Relaxed structures: P21/c Pd7Se2(001) on Pm-3m NdCd(110)

2 cells of Pd7Se2(001) on 3 of NdCd(110), with [010] along [1-10]; the film is strained by +3.0% and +0.8% in the plane and −2.3% along its normal. The learned potential PET-MAD placed the film on the substrate, for up to three pairs of terminations. DFT then relaxed up to 6 Å on each side of the interface, with the rest of the substrate held and the rest of the film rigid, and the same atoms of each slab alone.

The interface (15 Cd, 15 Nd, 42 Pd and 12 Se atoms), relaxed in r2SCAN+rVV10:
84
Lattice="0 5.4061 0 -11.4681 0 0 0 0 40.32" pbc="T T F"
Nd -7.648 5.405 7.037
Nd -3.825 5.405 7.037
Nd -0.003 5.405 7.037
Cd -9.556 2.705 7.338
Cd -5.733 2.705 7.338
Cd -1.91 2.705 7.338
Cd -9.552 0.004 9.726
Cd -5.729 0.004 9.726
Cd -1.906 0.004 9.726
Nd -7.652 2.701 10.041
Nd -3.83 2.701 10.041
Nd -0.007 2.701 10.041
Nd -7.645 0 12.752
Nd -3.823 0 12.752
Nd 0 0 12.752
Cd -9.557 2.703 12.752
Cd -5.734 2.703 12.752
Cd -1.911 2.703 12.752
Nd -3.872 2.752 15.295
Nd -7.668 2.761 15.438
Nd -0.002 2.764 15.459
Cd -5.829 0.052 15.639
Cd -1.875 0.057 15.604
Cd -9.545 0.035 15.846
Cd -2.055 2.706 17.842
Cd -5.657 2.734 17.948
Cd -9.568 2.675 17.957
Nd -3.864 0.048 18.268
Nd -0.097 0.122 18.645
Nd -7.565 0.085 18.716
Pd -0.213 2.854 19.817
Pd -7.571 2.771 19.97
Pd -5.325 1.341 20.387
Pd -2.558 1.573 20.445
Pd -5.198 4.026 20.375
Se -9.568 4.126 20.582
Se -2.654 4.082 20.633
Pd -9.697 1.268 20.769
Pd -0.743 5.313 21.512
Pd -7.358 5.341 21.631
Pd -0.663 2.69 22.473
Pd -6.52 2.84 22.497
Pd -3.828 4.169 22.929
Se -5.323 0.789 23.022
Pd -9.526 4.09 23.053
Se -10.952 0.788 23.401
Pd -2.932 1.525 23.438
Pd -8.59 1.501 23.562
Pd -1.262 4.732 24.24
Pd -6.836 4.761 24.333
Pd -5.232 2.444 24.941
Pd -11.027 2.566 25.043
Se -8.546 3.269 25.396
Se -2.812 3.269 25.396
Pd -10.034 5.248 25.649
Pd -4.3 5.248 25.649
Pd -7.436 1.199 26.183
Pd -1.702 1.199 26.183
Pd -6.69 3.907 26.994
Pd -0.956 3.907 26.994
Pd -9.824 2.57 27.528
Pd -4.09 2.57 27.528
Se -11.305 0.565 27.776
Se -5.571 0.565 27.776
Pd -8.861 5.048 28.282
Pd -3.127 5.048 28.282
Pd -7.458 1.931 29.013
Pd -1.723 1.931 29.013
Pd -11.222 4.102 29.43
Pd -5.488 4.102 29.43
Pd -10.465 1.45 29.876
Pd -4.731 1.45 29.876
Se -7.882 3.967 30.32
Se -2.148 3.967 30.32
Pd -6.768 0.351 31.526
Pd -1.034 0.351 31.526
Pd -9.677 4.907 31.689
Pd -3.943 4.907 31.689
Pd -8.836 2.226 31.798
Pd -3.102 2.226 31.798
Pd -6.029 3.02 31.868
Pd -0.295 3.02 31.868
Se -10.715 1.21 33.061
Se -4.981 1.21 33.061

The strained slab of P21/c Pd7Se2(001) alone (42 Pd and 12 Se atoms), relaxed in r2SCAN+rVV10:
54
Lattice="0 5.4061 0 -11.4681 0 0 0 0 26.88" pbc="T T F"
Se -8.629 3.838 6.792
Pd -0.551 2.138 6.89
Pd -6.728 2.422 7.072
Se -2.447 3.637 7.234
Pd -4.945 4.6 7.67
Pd -10.734 4.772 7.767
Pd -4.005 2.039 8.181
Pd -9.617 2.131 8.179
Pd -7.72 0.003 8.412
Pd -1.869 0.227 8.499
Pd -1.16 2.953 9.348
Se -5.537 0.67 9.519
Pd -6.621 2.854 9.607
Se -11.156 0.928 9.802
Pd -3.85 4.245 10.142
Pd -9.569 4.234 10.168
Pd -8.707 1.528 10.696
Pd -3.092 1.536 10.731
Pd -1.164 4.901 11.232
Pd -6.87 4.909 11.264
Pd -11.173 2.512 11.781
Pd -5.371 2.587 11.991
Se -8.649 3.426 12.368
Se -2.915 3.426 12.368
Pd -10.136 5.405 12.62
Pd -4.402 5.405 12.62
Pd -7.538 1.356 13.155
Pd -1.804 1.356 13.155
Pd -6.793 4.064 13.965
Pd -1.059 4.064 13.965
Pd -9.927 2.727 14.499
Pd -4.193 2.727 14.499
Se -11.407 0.722 14.748
Se -5.673 0.722 14.748
Pd -8.964 5.205 15.254
Pd -3.23 5.205 15.254
Pd -7.56 2.088 15.984
Pd -1.826 2.088 15.984
Pd -11.325 4.259 16.401
Pd -5.591 4.259 16.401
Pd -10.568 1.607 16.847
Pd -4.834 1.607 16.847
Se -7.985 4.124 17.291
Se -2.251 4.124 17.291
Pd -6.871 0.509 18.497
Pd -1.137 0.509 18.497
Pd -9.779 5.064 18.66
Pd -4.045 5.064 18.66
Pd -8.939 2.383 18.769
Pd -3.205 2.383 18.769
Pd -6.131 3.177 18.839
Pd -0.397 3.177 18.839
Se -10.818 1.367 20.032
Se -5.084 1.367 20.032

The interface (15 Cd, 15 Nd, 42 Pd and 12 Se atoms), relaxed in r2SCAN+rVV10:
84
Lattice="0 5.4061 0 -11.4681 0 0 0 0 40.32" pbc="T T F"
Nd -7.648 5.405 7.126
Nd -3.825 5.405 7.126
Nd -0.003 5.405 7.126
Cd -9.556 2.705 7.427
Cd -5.733 2.705 7.427
Cd -1.91 2.705 7.427
Cd -9.552 0.004 9.816
Cd -5.729 0.004 9.816
Cd -1.906 0.004 9.816
Nd -7.652 2.701 10.131
Nd -3.83 2.701 10.131
Nd -0.007 2.701 10.131
Nd -7.645 0 12.842
Nd -3.823 0 12.842
Nd 0 0 12.842
Cd -9.557 2.703 12.842
Cd -5.734 2.703 12.842
Cd -1.911 2.703 12.842
Nd -7.657 2.745 15.444
Nd -3.818 2.734 15.492
Nd -0.064 2.74 15.512
Cd -9.677 0.041 15.716
Cd -5.627 0.041 15.727
Cd -1.933 0.071 16.008
Cd -9.607 2.73 18.031
Cd -5.693 2.826 18.015
Cd -1.972 2.949 18.079
Nd -7.655 0.065 18.318
Nd -3.982 0.085 18.926
Nd -11.275 0.032 19.009
Pd -3.985 2.774 20.285
Pd -9.006 1.342 20.377
Pd -9.068 4.006 20.357
Se -1.838 1.504 20.465
Pd -6.372 3.936 20.494
Se -6.242 1.249 20.701
Pd -1.869 4.452 20.814
Pd -11.291 2.605 21.289
Pd -4.536 5.303 22.022
Pd -10.765 5.341 22.076
Pd -7.789 1.33 22.803
Se -9.339 3.362 22.839
Pd -2.039 1.192 22.904
Se -3.628 3.266 23.018
Pd -6.855 4.057 23.289
Pd -1.179 3.912 23.474
Pd -10.816 1.83 24.037
Pd -5.235 1.778 24.018
Pd -9.248 4.939 24.711
Pd -3.557 4.973 24.761
Se -6.829 0.323 25.184
Se -1.04 0.354 25.181
Pd -8.282 2.325 25.424
Pd -2.548 2.325 25.424
Pd -11.418 3.682 25.958
Pd -5.684 3.682 25.958
Pd -10.673 0.984 26.768
Pd -4.939 0.984 26.768
Pd -8.073 5.053 27.303
Pd -2.339 5.053 27.303
Se -9.553 3.048 27.551
Se -3.82 3.048 27.551
Pd -7.125 2.278 27.987
Pd -1.391 2.278 27.987
Pd -11.322 4.537 28.653
Pd -5.588 4.537 28.653
Pd -9.488 1.192 29.201
Pd -3.754 1.192 29.201
Pd -8.68 3.921 29.787
Pd -2.946 3.921 29.787
Se -7.047 0.6 30.025
Se -1.313 0.6 30.025
Pd -11.434 2.631 30.541
Pd -5.7 2.631 30.541
Pd -10.754 5.318 31.407
Pd -5.02 5.318 31.407
Pd -8.513 1.656 31.724
Pd -2.779 1.656 31.724
Pd -7.566 4.365 32.201
Pd -1.832 4.365 32.201
Se -9.913 3.405 32.639
Se -4.178 3.405 32.639
Pd -6.114 1.946 33.044
Pd -0.38 1.946 33.044

The strained slab of P21/c Pd7Se2(001) alone (42 Pd and 12 Se atoms), relaxed in r2SCAN+rVV10:
54
Lattice="0 5.4061 0 -11.4681 0 0 0 0 26.88" pbc="T T F"
Se -7.458 1.102 6.874
Se -1.722 1.102 6.873
Pd -6.365 2.891 8.053
Pd -0.632 2.89 8.055
Pd -9.319 1.989 8.205
Pd -3.585 1.99 8.202
Pd -8.425 4.722 8.246
Pd -2.69 4.722 8.245
Pd -11.429 0.21 8.406
Pd -5.694 0.211 8.404
Se -4.511 3.846 9.549
Se -10.245 3.846 9.551
Pd -7.614 1.278 10.075
Pd -1.883 1.277 10.075
Pd -6.929 3.927 10.516
Pd -1.196 3.927 10.517
Pd -10.656 1.827 10.908
Pd -4.919 1.828 10.908
Pd -9.287 4.889 11.592
Pd -3.555 4.888 11.591
Se -6.779 0.431 12.186
Se -1.045 0.431 12.185
Pd -8.3 2.387 12.396
Pd -2.566 2.387 12.396
Pd -11.436 3.744 12.931
Pd -5.702 3.744 12.931
Pd -10.691 1.046 13.741
Pd -4.957 1.046 13.741
Pd -8.091 5.114 14.275
Pd -2.357 5.114 14.275
Se -9.571 3.11 14.524
Se -3.837 3.11 14.524
Pd -7.143 2.339 14.959
Pd -1.409 2.339 14.959
Pd -11.339 4.599 15.625
Pd -5.606 4.599 15.625
Pd -9.506 1.254 16.174
Pd -3.772 1.254 16.174
Pd -8.698 3.983 16.759
Pd -2.964 3.983 16.759
Se -7.065 0.662 16.998
Se -1.331 0.662 16.998
Pd -11.452 2.692 17.513
Pd -5.718 2.692 17.513
Pd -10.771 5.379 18.379
Pd -5.037 5.379 18.379
Pd -8.531 1.718 18.696
Pd -2.797 1.718 18.696
Pd -7.583 4.427 19.173
Pd -1.849 4.427 19.173
Se -9.93 3.467 19.611
Se -4.196 3.467 19.611
Pd -6.132 2.007 20.017
Pd -0.398 2.007 20.017
